Relaxed structures from a DFT study of these cases:
- the reaction Hf(tfac)* + Cl* + Htfac(g) → Hf(tfac)2* + HCl(g) (tfac = trifluoroacetylacetonate) at a top Hf atom (originally bonded to 4 O and 3 Cl) on chlorinated monoclinic HfO2(-111), with 9.2 Cl per nm²
- the reaction Hf(tfac)2* + 2 Cl* → Hf vacancy + HfCl2(tfac)2(g) (tfac = trifluoroacetylacetonate) at a top Hf atom (originally bonded to 4 O and 3 Cl) on chlorinated monoclinic HfO2(-111), with 9.2 Cl per nm²
- the reaction Hf* + 4 Cl* → Hf vacancy + HfCl4(g) at a top Hf atom (originally bonded to 4 O and 3 Cl) on chlorinated monoclinic HfO2(-111), with 9.2 Cl per nm²
- the reaction Hf* + 4 Cl* + 2 Htfac(g) → Hf vacancy + HfCl2(tfac)2(g) + 2 HCl(g) (tfac = trifluoroacetylacetonate) at a top Hf atom (originally bonded to 4 O and 3 Cl) on chlorinated monoclinic HfO2(-111), with 9.2 Cl per nm²
- a top Hf atom (originally bonded to 4 O and 3 Cl) carrying 1 tfac (the surface has 1 Cl fewer; tfac = trifluoroacetylacetonate) on chlorinated monoclinic HfO2(-111), with 9.2 Cl per nm²
- a top Hf atom (originally bonded to 4 O and 3 Cl) carrying 2 tfac (the surface has 2 Cl fewer; tfac = trifluoroacetylacetonate) on chlorinated monoclinic HfO2(-111), with 9.2 Cl per nm²

They can include metastable forms and reference structures, such as a clean host or a free molecule. Learned potentials proposed many of the starting structures, and made any amorphous part.

A slab (C10Cl22F6H8Hf36O64), relaxed in r2SCAN+rVV10 with the first 42 atoms held:
146
Lattice="11.8704 0 0 -4.9449 11.0328 0 0 0 30" pbc="T T F"
Cl 4.511 2.11 6
Cl -1.092 5.788 6.001
Cl 5.171 9.465 6
Cl -0.351 2.509 6.469
Cl 5.913 6.187 6.468
Cl 0.31 9.863 6.469
Cl 7.944 3.608 6.684
Cl 2.34 7.286 6.684
Cl -3.265 10.963 6.684
Cl 7.888 0.628 6.99
Cl 2.283 4.305 6.99
Cl -3.322 7.982 6.99
O 10.39 0.469 8.192
Hf 9.594 2.335 8.177
O 4.785 4.146 8.191
Hf 3.989 6.012 8.177
O -0.821 7.824 8.192
Hf -1.616 9.69 8.177
Hf 3.752 2.41 8.281
Hf -1.853 6.087 8.281
Hf 4.413 9.765 8.281
O 4.139 0.48 8.472
O -1.466 4.158 8.473
O 4.799 7.835 8.473
Hf 6.124 0.074 8.667
Hf 0.519 3.752 8.666
Hf 6.784 7.429 8.666
O 1.78 2.051 8.759
O 8.045 5.729 8.76
O 2.44 9.406 8.759
Hf 0.452 0.42 8.874
Hf 6.717 4.098 8.874
Hf 1.112 7.775 8.874
O 5.896 2.092 9.122
O 0.29 5.77 9.121
O 6.556 9.447 9.121
O -0.585 2.196 9.509
O 5.681 5.873 9.509
O 0.076 9.551 9.509
O 8.383 2.891 9.671
O 2.777 6.569 9.671
O -2.828 10.246 9.671
O 3.771 2.915 10.399
O -1.834 6.611 10.379
O 4.43 10.286 10.404
O 6.629 0.206 10.746
O 1.021 3.856 10.731
O 7.292 7.56 10.756
O 0.233 0.296 10.992
O 6.502 3.945 11.006
O 0.891 7.658 10.984
Hf 5.447 2.048 11.311
Hf -0.165 5.713 11.267
Hf 6.104 9.37 11.29
O 4.867 7.766 11.432
O 4.194 0.426 11.462
O -1.402 4.082 11.472
Hf -0.264 2.317 11.622
Hf 0.386 9.682 11.616
Hf 8.539 3.465 11.675
Hf 5.999 5.982 11.673
Hf 2.941 7.186 11.652
Hf -2.676 10.844 11.656
O 9.688 1.675 11.848
O 4.039 5.375 11.84
O -1.544 9.066 11.833
Hf 8.427 0.046 11.985
Hf 2.835 3.75 11.965
Hf -2.784 7.412 11.967
O 8.115 5.478 12.234
O 1.761 1.837 12.314
O 2.404 9.216 12.277
O 1.605 5.569 12.471
O -3.971 9.293 12.506
O 7.234 1.863 12.569
O 4.521 2.887 12.929
O -1.072 6.564 12.878
O 5.11 10.104 12.94
O 6.115 6.287 13.606
O -0.085 2.925 13.663
O 3.135 7.295 13.676
O 0.529 10.272 13.651
O 8.783 3.548 13.773
O -2.366 10.984 13.766
O -3.26 7.365 14.118
O 2.472 3.773 14.15
O 3.057 10.955 14.213
Hf 1.532 1.685 14.418
Hf 7.709 5.363 14.368
Hf 2.227 9.003 14.407
O 0.175 0.081 14.516
Hf 2.113 5.792 14.467
Hf -3.497 9.385 14.538
Hf 7.727 1.987 14.607
O 0.853 7.436 14.631
O 6.42 3.7 14.659
O 9.731 1.566 14.786
O -1.514 8.989 14.804
Hf -1.153 7.038 14.964
Hf 5.092 10.617 15.001
Hf -1.387 3.43 15.117
Hf 4.428 3.508 15.061
O -2.138 5.289 15.059
Hf -0.705 10.823 15.114
O 3.451 1.711 15.197
O 3.87 5.535 15.497
O 3.932 8.759 15.528
Cl 0.423 5.159 16.229
Cl 6.635 8.881 16.22
Cl 5.994 1.4 16.294
Cl 0.324 2.189 16.629
Cl 0.9 9.493 16.631
Cl 6.886 5.923 16.687
Hf 4.593 7.145 16.658
Cl 8.642 3.235 16.848
Cl -2.66 10.578 16.784
O 4.165 3.505 17.157
Cl 9.313 0.132 17.267
Cl -1.92 7.325 17.274
O 2.688 7.126 17.492
H 2.591 1.73 18.241
H 4.15 0.933 18.302
C 4.233 3.059 18.348
O 4.908 8.448 18.288
O 4.742 5.875 18.359
H 0.176 7.085 18.425
C 3.577 1.773 18.701
C 2.262 7.398 18.682
H 1.065 5.698 19.02
C 0.982 6.785 19.1
C 5.15 5.115 19.271
C 4.207 8.735 19.291
C 4.904 3.761 19.36
C 2.949 8.23 19.569
H 3.494 1.649 19.778
F 6.056 10.082 19.932
F 6.551 6.86 20.06
H 0.719 7.056 20.119
H 5.129 3.251 20.286
C 4.848 9.689 20.313
C 5.857 5.793 20.457
H 2.484 8.478 20.511
F 4.078 10.772 20.499
F 6.692 4.957 21.085
F 4.94 6.204 21.356
F 4.962 9.076 21.508

A slab (C10Cl22F6H8Hf36O64), relaxed in r2SCAN+rVV10 with the first 42 atoms held:
146
Lattice="11.8704 0 0 -4.9449 11.0328 0 0 0 30" pbc="T T F"
Cl 4.511 2.11 6
Cl -1.092 5.788 6.001
Cl 5.171 9.465 6
Cl -0.351 2.509 6.469
Cl 5.913 6.187 6.468
Cl 0.31 9.863 6.469
Cl 7.944 3.608 6.684
Cl 2.34 7.286 6.684
Cl -3.265 10.963 6.684
Cl 7.888 0.628 6.99
Cl 2.283 4.305 6.99
Cl -3.322 7.982 6.99
O 10.39 0.469 8.192
Hf 9.594 2.335 8.177
O 4.785 4.146 8.191
Hf 3.989 6.012 8.177
O -0.821 7.824 8.192
Hf -1.616 9.69 8.177
Hf 3.752 2.41 8.281
Hf -1.853 6.087 8.281
Hf 4.413 9.765 8.281
O 4.139 0.48 8.472
O -1.466 4.158 8.473
O 4.799 7.835 8.473
Hf 6.124 0.074 8.667
Hf 0.519 3.752 8.666
Hf 6.784 7.429 8.666
O 1.78 2.051 8.759
O 8.045 5.729 8.76
O 2.44 9.406 8.759
Hf 0.452 0.42 8.874
Hf 6.717 4.098 8.874
Hf 1.112 7.775 8.874
O 5.896 2.092 9.122
O 0.29 5.77 9.121
O 6.556 9.447 9.121
O -0.585 2.196 9.509
O 5.681 5.873 9.509
O 0.076 9.551 9.509
O 8.383 2.891 9.671
O 2.777 6.569 9.671
O -2.828 10.246 9.671
O 3.755 2.94 10.411
O -1.822 6.601 10.387
O 4.422 10.262 10.363
O 6.599 0.205 10.725
O 7.298 7.544 10.739
O 1.023 3.875 10.761
O 0.228 0.288 10.988
O 6.488 3.943 10.994
O 0.876 7.655 10.978
Hf 6.121 9.332 11.225
Hf 5.426 2.047 11.26
Hf -0.133 5.72 11.302
O 4.864 7.757 11.438
O 4.185 0.414 11.478
O -1.396 4.068 11.461
Hf -0.28 2.312 11.63
Hf 0.35 9.664 11.623
Hf 8.54 3.47 11.672
Hf 5.998 5.971 11.668
Hf 2.917 7.194 11.717
Hf -2.694 10.839 11.673
Hf 8.364 0.047 11.897
O 9.679 1.647 11.869
O 4.047 5.381 11.892
O -1.56 9.052 11.852
Hf 2.781 3.811 11.998
Hf -2.785 7.373 11.974
O 8.121 5.447 12.236
O 1.751 1.845 12.309
O 2.328 9.223 12.291
O 7.217 1.889 12.511
O 1.653 5.657 12.516
O -3.989 9.274 12.488
O 5.109 10.095 12.831
O 4.504 2.824 12.918
O -1.102 6.518 12.89
O 6.132 6.243 13.585
O -0.142 2.888 13.681
O 0.486 10.249 13.738
O 8.841 3.501 13.781
O 3.258 7.51 13.798
O -2.387 10.984 13.785
O 3.086 10.984 14.016
O 2.474 3.758 14.144
O -3.28 7.324 14.115
O 0.18 0.123 14.418
Hf 1.529 1.73 14.403
Hf 7.68 5.347 14.402
O 0.821 7.472 14.538
Hf 2.073 9.042 14.488
Hf -3.564 9.337 14.528
Hf 7.757 1.962 14.552
O 6.486 3.62 14.62
Hf 2.397 5.927 14.73
Hf 5.176 10.664 14.703
O -1.589 8.94 14.793
Hf 4.493 3.282 14.89
O 9.729 1.525 14.979
Hf -1.146 7.001 14.976
O -2.182 5.269 15.115
Hf -1.386 3.445 15.176
Hf -0.82 10.75 15.195
O 3.358 1.65 15.373
O 4.204 5.153 15.391
Cl 6.255 8.65 15.714
Cl 5.971 1.363 16.245
Cl 0.419 5.112 16.159
O 2.807 6.889 16.413
Cl 3.559 9.892 16.473
Cl 0.303 2.134 16.65
Cl 6.863 5.852 16.763
Cl 0.564 9.405 16.765
Cl -2.897 10.395 16.793
Cl 8.652 3.097 16.928
Hf 4.298 5.94 17.345
Cl -1.848 7.218 17.316
O 4.151 3.773 17.537
H 2.623 1.778 17.8
H 4.099 0.932 18.273
O 4.726 7.774 18.284
C 3.409 1.737 18.544
C 4.136 3.031 18.61
O 2.8 5.803 18.817
F 5.59 10.159 18.817
C 4.016 8.396 19.128
O 5.471 5.534 19.209
H 0.152 6.597 19.174
H 2.992 1.479 19.517
C 2.225 6.741 19.462
C 4.624 9.719 19.624
C 2.808 8.005 19.675
F 3.694 10.683 19.728
C 4.773 3.359 19.797
C 5.455 4.559 19.987
C 0.868 6.444 19.993
H 0.8 5.4 20.294
H 2.296 8.7 20.324
H 4.755 2.636 20.598
H 0.588 7.104 20.811
F 5.158 9.54 20.845
F 7.568 4.933 20.96
C 6.276 4.774 21.267
F 5.859 5.879 21.9
F 6.176 3.747 22.124

A slab (C10Cl22F6H8Hf36O64), relaxed in r2SCAN+rVV10 with the first 42 atoms held:
146
Lattice="11.8704 0 0 -4.9449 11.0328 0 0 0 30" pbc="T T F"
Cl 4.511 2.11 6
Cl -1.092 5.788 6.001
Cl 5.171 9.465 6
Cl -0.351 2.509 6.469
Cl 5.913 6.187 6.468
Cl 0.31 9.863 6.469
Cl 7.944 3.608 6.684
Cl 2.34 7.286 6.684
Cl -3.265 10.963 6.684
Cl 7.888 0.628 6.99
Cl 2.283 4.305 6.99
Cl -3.322 7.982 6.99
O 10.39 0.469 8.192
Hf 9.594 2.335 8.177
O 4.785 4.146 8.191
Hf 3.989 6.012 8.177
O -0.821 7.824 8.192
Hf -1.616 9.69 8.177
Hf 3.752 2.41 8.281
Hf -1.853 6.087 8.281
Hf 4.413 9.765 8.281
O 4.139 0.48 8.472
O -1.466 4.158 8.473
O 4.799 7.835 8.473
Hf 6.124 0.074 8.667
Hf 0.519 3.752 8.666
Hf 6.784 7.429 8.666
O 1.78 2.051 8.759
O 8.045 5.729 8.76
O 2.44 9.406 8.759
Hf 0.452 0.42 8.874
Hf 6.717 4.098 8.874
Hf 1.112 7.775 8.874
O 5.896 2.092 9.122
O 0.29 5.77 9.121
O 6.556 9.447 9.121
O -0.585 2.196 9.509
O 5.681 5.873 9.509
O 0.076 9.551 9.509
O 8.383 2.891 9.671
O 2.777 6.569 9.671
O -2.828 10.246 9.671
O 3.77 2.916 10.404
O -1.832 6.61 10.377
O 4.429 10.286 10.401
O 6.629 0.205 10.747
O 1.023 3.857 10.733
O 7.29 7.56 10.754
O 0.232 0.297 10.99
O 6.501 3.947 11.005
O 0.892 7.655 10.986
Hf 5.446 2.049 11.313
Hf -0.163 5.712 11.267
Hf 6.104 9.37 11.287
O 4.863 7.766 11.431
O 4.195 0.426 11.46
O -1.402 4.082 11.468
Hf -0.263 2.316 11.623
Hf 0.385 9.682 11.618
Hf 8.54 3.468 11.669
Hf 5.996 5.984 11.674
Hf 2.94 7.181 11.657
Hf -2.676 10.848 11.656
O 9.687 1.675 11.848
O 4.038 5.374 11.843
O -1.543 9.066 11.832
Hf 8.427 0.046 11.981
Hf 2.836 3.745 11.975
Hf -2.783 7.415 11.962
O 8.112 5.481 12.228
O 1.76 1.838 12.317
O 2.404 9.211 12.278
O 1.604 5.564 12.481
O -3.969 9.293 12.496
O 7.234 1.87 12.561
O 4.526 2.888 12.94
O -1.073 6.562 12.877
O 5.108 10.104 12.933
O 6.119 6.304 13.606
O -0.087 2.926 13.659
O 3.142 7.287 13.687
O 0.525 10.268 13.651
O 8.785 3.557 13.765
O -2.362 10.982 13.759
O -3.253 7.367 14.11
O 2.474 3.763 14.162
O 3.054 10.962 14.203
Hf 1.526 1.678 14.427
Hf 7.717 5.367 14.355
Hf 2.223 9.005 14.404
O 0.168 0.08 14.495
Hf 2.118 5.783 14.472
Hf -3.493 9.389 14.527
Hf 7.725 1.994 14.592
O 0.856 7.432 14.627
O 6.419 3.714 14.662
O 9.723 1.57 14.788
O -1.512 8.987 14.809
Hf -1.15 7.037 14.959
Hf 5.09 10.624 14.994
Hf -1.386 3.431 15.116
Hf 4.434 3.484 15.084
O -2.14 5.292 15.069
Hf -0.707 10.82 15.125
O 3.45 1.702 15.194
O 3.888 5.5 15.497
O 3.937 8.784 15.51
Cl 0.423 5.16 16.228
Cl 6.634 8.876 16.194
Cl 6.004 1.409 16.264
Cl 0.3 2.193 16.615
Hf 4.617 7.144 16.593
Cl 0.911 9.504 16.625
Cl 6.922 5.94 16.674
Cl -2.701 10.601 16.746
Cl 8.642 3.228 16.85
O 4.12 3.38 17.236
Cl 9.347 0.116 17.284
Cl -1.913 7.338 17.279
O 2.702 7.156 17.426
O 4.7 5.829 18.238
O 4.981 8.388 18.279
H 0.194 7.094 18.373
F 4.311 0.708 18.498
C 4.347 3.108 18.456
C 2.284 7.409 18.619
F 2.43 1.78 18.737
C 3.736 1.807 19.014
H 1.093 5.711 18.967
C 1.005 6.799 19.043
C 5.305 5.229 19.165
C 4.257 8.694 19.262
C 5.053 3.864 19.37
H 6.788 6.714 19.528
C 2.983 8.223 19.516
F 6.102 10.033 19.933
C 6.196 5.99 20.09
H 0.748 7.074 20.062
F 3.866 1.714 20.347
H 5.334 3.418 20.312
C 4.907 9.608 20.313
H 2.506 8.488 20.448
H 6.85 5.323 20.648
F 4.131 10.664 20.584
H 5.584 6.551 20.802
F 5.059 8.922 21.474

A slab (C10Cl22F6H8Hf36O64), relaxed in r2SCAN+rVV10 with the first 42 atoms held:
146
Lattice="11.8704 0 0 -4.9449 11.0328 0 0 0 30" pbc="T T F"
Cl 4.511 2.11 6
Cl -1.092 5.788 6.001
Cl 5.171 9.465 6
Cl -0.351 2.509 6.469
Cl 5.913 6.187 6.468
Cl 0.31 9.863 6.469
Cl 7.944 3.608 6.684
Cl 2.34 7.286 6.684
Cl -3.265 10.963 6.684
Cl 7.888 0.628 6.99
Cl 2.283 4.305 6.99
Cl -3.322 7.982 6.99
O 10.39 0.469 8.192
Hf 9.594 2.335 8.177
O 4.785 4.146 8.191
Hf 3.989 6.012 8.177
O -0.821 7.824 8.192
Hf -1.616 9.69 8.177
Hf 3.752 2.41 8.281
Hf -1.853 6.087 8.281
Hf 4.413 9.765 8.281
O 4.139 0.48 8.472
O -1.466 4.158 8.473
O 4.799 7.835 8.473
Hf 6.124 0.074 8.667
Hf 0.519 3.752 8.666
Hf 6.784 7.429 8.666
O 1.78 2.051 8.759
O 8.045 5.729 8.76
O 2.44 9.406 8.759
Hf 0.452 0.42 8.874
Hf 6.717 4.098 8.874
Hf 1.112 7.775 8.874
O 5.896 2.092 9.122
O 0.29 5.77 9.121
O 6.556 9.447 9.121
O -0.585 2.196 9.509
O 5.681 5.873 9.509
O 0.076 9.551 9.509
O 8.383 2.891 9.671
O 2.777 6.569 9.671
O -2.828 10.246 9.671
O 3.771 2.913 10.398
O -1.835 6.614 10.379
O 4.432 10.285 10.407
O 6.628 0.206 10.745
O 1.021 3.854 10.731
O 7.292 7.565 10.757
O 0.233 0.294 10.993
O 6.501 3.943 11.006
O 0.891 7.66 10.984
Hf 5.448 2.046 11.31
Hf -0.171 5.716 11.267
Hf 6.107 9.369 11.293
O 4.866 7.767 11.429
O 4.194 0.426 11.468
O -1.402 4.08 11.472
Hf -0.263 2.315 11.622
Hf 0.386 9.683 11.619
Hf 8.54 3.462 11.672
Hf 5.998 5.982 11.667
Hf 2.941 7.188 11.65
Hf -2.677 10.842 11.662
O 9.689 1.671 11.847
O 4.037 5.375 11.836
O -1.543 9.068 11.835
Hf 8.428 0.042 11.987
Hf 2.833 3.75 11.96
Hf -2.783 7.416 11.972
O 8.117 5.477 12.224
O 1.762 1.834 12.316
O 2.402 9.219 12.278
O 1.604 5.57 12.467
O -3.97 9.297 12.519
O 7.233 1.856 12.571
O 4.521 2.889 12.927
O -1.075 6.567 12.877
O 5.111 10.1 12.948
O 6.111 6.281 13.595
O -0.085 2.916 13.661
O 3.134 7.298 13.672
O 0.53 10.273 13.658
O 8.783 3.54 13.767
O -2.367 10.988 13.78
O 2.47 3.772 14.145
O -3.267 7.37 14.118
O 3.06 10.949 14.221
Hf 1.535 1.688 14.423
Hf 7.71 5.359 14.352
Hf 2.225 8.999 14.413
O 0.175 0.075 14.532
Hf 2.109 5.793 14.456
Hf 7.726 1.981 14.608
O 0.852 7.437 14.627
Hf -3.5 9.383 14.56
O 6.423 3.69 14.652
O 9.732 1.562 14.788
O -1.515 8.995 14.804
Hf 4.433 3.514 15.046
O -2.149 5.29 15.044
Hf -1.158 7.038 14.977
Hf 5.093 10.616 15.008
Hf -1.39 3.434 15.109
Hf -0.701 10.822 15.125
O 3.457 1.722 15.213
O 3.873 5.539 15.483
O 3.919 8.737 15.553
Cl 0.395 5.152 16.184
Cl 6.001 1.384 16.304
Cl 6.624 8.905 16.281
Cl 0.327 2.195 16.629
Cl 6.891 5.941 16.638
Cl 0.915 9.467 16.643
Hf 4.574 7.125 16.675
Cl 8.639 3.246 16.845
Cl -2.639 10.592 16.808
O 4.252 3.568 17.162
Cl 9.318 0.155 17.273
Cl -1.932 7.343 17.257
O 2.659 6.865 17.529
H 2.603 1.863 18.189
O 4.662 8.486 18.29
H 4.128 1.016 18.373
C 4.287 3.133 18.353
O 4.901 5.938 18.4
C 3.559 1.887 18.708
C 2.356 7 18.774
F 1.762 4.727 18.882
F 0.128 6.152 18.993
C 5.296 5.145 19.293
C 1.396 5.942 19.334
C 4.002 8.696 19.34
C 5.002 3.803 19.368
C 2.859 7.923 19.651
H 3.408 1.804 19.782
F 7.071 6.563 19.921
H 5.538 9.955 20.095
H 3.917 10.65 20.109
H 5.214 3.274 20.285
C 4.491 9.734 20.285
C 6.088 5.814 20.424
H 2.452 7.975 20.649
F 1.45 5.895 20.677
F 5.282 6.63 21.14
F 6.622 4.931 21.275
H 4.333 9.427 21.318

A slab (C10Cl22F6H8Hf36O64), relaxed in r2SCAN+rVV10 with the first 42 atoms held:
146
Lattice="11.8704 0 0 -4.9449 11.0328 0 0 0 30" pbc="T T F"
Cl 4.511 2.11 6
Cl -1.092 5.788 6.001
Cl 5.171 9.465 6
Cl -0.351 2.509 6.469
Cl 5.913 6.187 6.468
Cl 0.31 9.863 6.469
Cl 7.944 3.608 6.684
Cl 2.34 7.286 6.684
Cl -3.265 10.963 6.684
Cl 7.888 0.628 6.99
Cl 2.283 4.305 6.99
Cl -3.322 7.982 6.99
O 10.39 0.469 8.192
Hf 9.594 2.335 8.177
O 4.785 4.146 8.191
Hf 3.989 6.012 8.177
O -0.821 7.824 8.192
Hf -1.616 9.69 8.177
Hf 3.752 2.41 8.281
Hf -1.853 6.087 8.281
Hf 4.413 9.765 8.281
O 4.139 0.48 8.472
O -1.466 4.158 8.473
O 4.799 7.835 8.473
Hf 6.124 0.074 8.667
Hf 0.519 3.752 8.666
Hf 6.784 7.429 8.666
O 1.78 2.051 8.759
O 8.045 5.729 8.76
O 2.44 9.406 8.759
Hf 0.452 0.42 8.874
Hf 6.717 4.098 8.874
Hf 1.112 7.775 8.874
O 5.896 2.092 9.122
O 0.29 5.77 9.121
O 6.556 9.447 9.121
O -0.585 2.196 9.509
O 5.681 5.873 9.509
O 0.076 9.551 9.509
O 8.383 2.891 9.671
O 2.777 6.569 9.671
O -2.828 10.246 9.671
O 3.769 2.906 10.394
O -1.865 6.594 10.396
O 4.442 10.275 10.412
O 1.007 3.859 10.736
O 6.633 0.2 10.755
O 7.279 7.547 10.754
O 0.231 0.282 10.996
O 6.496 3.965 10.97
O 0.883 7.646 10.995
Hf 5.439 2.027 11.292
Hf -0.184 5.703 11.273
Hf 6.111 9.373 11.293
O 4.851 7.756 11.43
O 4.209 0.409 11.503
O -1.42 4.085 11.478
Hf 5.961 5.97 11.542
Hf -0.267 2.308 11.627
Hf 0.406 9.659 11.637
Hf 8.534 3.448 11.668
Hf 2.908 7.183 11.717
Hf -2.678 10.832 11.679
O 9.675 1.672 11.823
O 4.049 5.378 11.82
O -1.546 9.051 11.808
Hf 8.41 0.054 11.991
Hf 2.823 3.752 11.985
Hf -2.767 7.446 11.999
O 1.766 1.831 12.3
O 7.954 5.507 12.316
O 2.45 9.199 12.273
O 7.26 1.94 12.516
O 1.583 5.574 12.468
O -3.961 9.277 12.538
O 4.542 2.893 12.885
O -1.114 6.536 12.907
O 5.153 10.114 12.947
O -0.173 2.786 13.636
O 0.503 10.028 13.642
O 8.871 3.602 13.774
O 3.012 7.273 13.777
O -2.355 10.98 13.769
Cl 5.734 6.605 13.998
O 2.519 3.756 14.101
O -3.236 7.333 14.143
O 3.063 10.984 14.134
Hf 1.472 1.69 14.413
Hf 7.857 5.331 14.374
Hf 1.844 5.71 14.533
Hf 2.189 9.013 14.475
O 0.204 0.066 14.618
Hf 7.615 2.002 14.625
Hf -3.425 9.376 14.633
O 6.503 3.867 14.73
O 5.708 1.405 14.89
O 9.712 1.552 14.909
O -1.477 8.948 14.91
Hf 5.121 10.67 14.939
Hf 4.534 3.184 15.016
O 0.02 5.097 15.043
O 0.868 7.5 15.003
Hf -1.132 6.941 15.064
Hf -0.674 10.921 15.1
Hf -1.363 3.529 15.155
O 3.259 1.686 15.349
O 9.47 5.309 15.503
O 3.786 9.17 15.852
Cl 6.676 8.594 16.129
Cl 3.586 5.369 16.239
Cl 0.449 2.57 16.625
Cl 0.986 10.002 16.671
Cl 8.482 2.964 16.882
Cl -2.628 10.548 16.859
Cl 5.063 2.853 17.436
H 6.429 5.193 17.365
Cl 10.208 0.118 17.502
Cl -1.363 7.258 17.474
H 8.008 5.998 17.745
Hf 4.106 8.948 17.88
C 7.023 5.696 18.125
O 5.211 7.219 18.105
O 2.581 7.595 18.213
F 1.028 5.392 18.272
C 6.326 6.895 18.644
H 7.222 4.978 18.923
O 2.782 10.081 18.999
C 1.654 7.534 19.096
H 5.58 0.629 19.361
C 1.198 6.102 19.385
C 6.896 7.652 19.679
O 5.163 9.262 19.711
C 1.704 9.884 19.652
C 1.157 8.596 19.813
F 2.175 5.507 20.101
F 0.078 6.053 20.109
H 7.832 7.335 20.112
C 5.984 0.056 20.205
C 6.248 8.77 20.156
H 0.304 8.449 20.456
H 6.721 0.697 20.689
H 0.229 10.84 20.886
F -4.752 10.804 20.954
C 6.825 9.556 21.335
F -3.929 8.998 21.824
F 5.928 9.625 22.329

A slab (C10Cl22F6H8Hf36O64), relaxed in r2SCAN+rVV10 with the first 42 atoms held:
146
Lattice="11.8704 0 0 -4.9449 11.0328 0 0 0 30" pbc="T T F"
Cl 4.511 2.11 6
Cl -1.092 5.788 6.001
Cl 5.171 9.465 6
Cl -0.351 2.509 6.469
Cl 5.913 6.187 6.468
Cl 0.31 9.863 6.469
Cl 7.944 3.608 6.684
Cl 2.34 7.286 6.684
Cl -3.265 10.963 6.684
Cl 7.888 0.628 6.99
Cl 2.283 4.305 6.99
Cl -3.322 7.982 6.99
O 10.39 0.469 8.192
Hf 9.594 2.335 8.177
O 4.785 4.146 8.191
Hf 3.989 6.012 8.177
O -0.821 7.824 8.192
Hf -1.616 9.69 8.177
Hf 3.752 2.41 8.281
Hf -1.853 6.087 8.281
Hf 4.413 9.765 8.281
O 4.139 0.48 8.472
O -1.466 4.158 8.473
O 4.799 7.835 8.473
Hf 6.124 0.074 8.667
Hf 0.519 3.752 8.666
Hf 6.784 7.429 8.666
O 1.78 2.051 8.759
O 8.045 5.729 8.76
O 2.44 9.406 8.759
Hf 0.452 0.42 8.874
Hf 6.717 4.098 8.874
Hf 1.112 7.775 8.874
O 5.896 2.092 9.122
O 0.29 5.77 9.121
O 6.556 9.447 9.121
O -0.585 2.196 9.509
O 5.681 5.873 9.509
O 0.076 9.551 9.509
O 8.383 2.891 9.671
O 2.777 6.569 9.671
O -2.828 10.246 9.671
O 3.774 2.916 10.358
O -1.873 6.604 10.411
O 4.445 10.289 10.412
O 6.638 0.192 10.739
O 0.999 3.862 10.726
O 7.284 7.559 10.758
O 0.227 0.274 10.996
O 6.492 3.967 10.976
O 0.887 7.655 10.993
Hf 5.477 1.998 11.226
Hf -0.199 5.717 11.275
Hf 6.11 9.371 11.296
O 4.839 7.762 11.38
O 4.211 0.405 11.462
O -1.425 4.09 11.48
Hf -0.283 2.298 11.62
Hf 5.983 5.974 11.563
Hf 0.391 9.657 11.65
Hf 8.512 3.502 11.724
Hf 2.919 7.191 11.708
Hf -2.674 10.825 11.678
O -1.546 9.047 11.841
O 9.668 1.692 11.859
Hf 2.783 3.76 11.902
O 4.061 5.361 11.862
Hf 8.415 0.067 11.986
Hf -2.794 7.416 12.04
O 1.77 1.823 12.276
O 2.444 9.205 12.285
O 7.937 5.538 12.367
O 7.239 1.93 12.498
O 1.581 5.583 12.457
O -3.949 9.285 12.563
O 4.494 2.811 12.799
O -1.097 6.545 12.915
O 5.15 10.129 12.943
O -0.124 2.822 13.614
O 0.518 10.11 13.655
O 8.851 3.621 13.809
O 3.048 7.265 13.761
O -2.31 11.017 13.793
Cl 5.8 6.8 13.926
O 2.523 3.741 14.02
O 3.082 11.016 14.143
O -3.196 7.365 14.21
Hf 1.516 1.714 14.405
O 6.453 3.852 14.533
Hf 1.911 5.711 14.502
Hf 2.216 9.019 14.463
O 0.232 0.113 14.584
Hf 7.653 2.019 14.62
Hf 7.805 5.394 14.626
Hf -3.394 9.405 14.642
Hf 4.554 3.175 14.731
O 9.755 1.591 14.912
O -1.444 8.984 14.947
Hf 5.133 10.694 14.932
O 5.725 1.478 15.048
O 0.906 7.514 14.953
Hf -1.321 3.54 15.1
O 0.125 5.105 15.072
Hf -1.086 6.958 15.058
Hf -0.638 10.935 15.152
O 3.303 1.747 15.426
O -2.26 5.303 15.452
O 3.835 9.074 15.735
Cl 3.777 5.151 16.164
Cl 6.594 8.836 16.168
Cl 0.423 2.537 16.64
Cl 1.059 10.05 16.724
Cl 8.324 2.985 16.84
Cl 7.019 5.897 16.852
Cl -2.612 10.576 16.887
H 0.977 5.414 17.408
Cl 9.676 0.148 17.483
Cl -1.279 7.275 17.478
O 2.504 7.525 17.586
Hf 4.249 8.717 17.732
C 1.303 5.652 18.418
C 1.789 7.048 18.527
H 2.157 5.005 18.653
O 4.623 6.87 18.687
F 5.031 4.16 18.893
O 5.972 9.064 18.962
H 0.495 5.447 19.114
H -3.087 8.911 19.308
O 3.152 9.465 19.29
C 5.479 6.406 19.519
C 1.518 7.798 19.696
C 6.787 8.412 19.678
C 5.173 4.97 19.945
C 6.552 7.069 20.047
C 2.168 8.973 19.954
C -3.833 9.102 20.09
H -3.992 10.177 20.144
H 0.761 7.445 20.379
F 4.004 4.955 20.623
F 6.327 0.017 20.715
F 6.113 4.459 20.744
H 7.238 6.557 20.701
H -3.441 8.709 21.027
C 1.777 9.845 21.143
F 0.78 9.309 21.859
F 2.825 10.02 21.96

A molecule (C10Cl2F6H8HfO4), relaxed in r2SCAN+rVV10:
31
C10Cl2F6H8HfO4
Hf -2.023 0.028 0.349
Cl -3.715 -1.2 -0.738
Cl -3.238 1.283 1.929
O -0.507 -0.977 -0.835
C 0.414 -1.761 -0.474
C 1.457 -2.008 -1.571
F 0.871 -2.47 -2.681
F 2.401 -2.884 -1.204
F 2.066 -0.85 -1.876
C 0.562 -2.375 0.761
C -0.377 -2.201 1.785
C -0.257 -2.938 3.074
O -1.382 -1.421 1.676
H 1.399 -3.035 0.92
H -1.173 -3.507 3.243
H -0.185 -2.212 3.887
H 0.602 -3.602 3.095
O -0.183 0.999 0.961
C 0.588 1.757 0.307
C 1.939 1.979 0.997
F 2.58 0.804 1.11
F 2.736 2.818 0.322
F 1.763 2.473 2.227
C 0.335 2.362 -0.915
C -0.893 2.213 -1.57
C -1.185 2.94 -2.836
O -1.827 1.464 -1.124
H 1.089 2.998 -1.349
H -0.367 3.585 -3.144
H -2.095 3.529 -2.706
H -1.395 2.209 -3.62
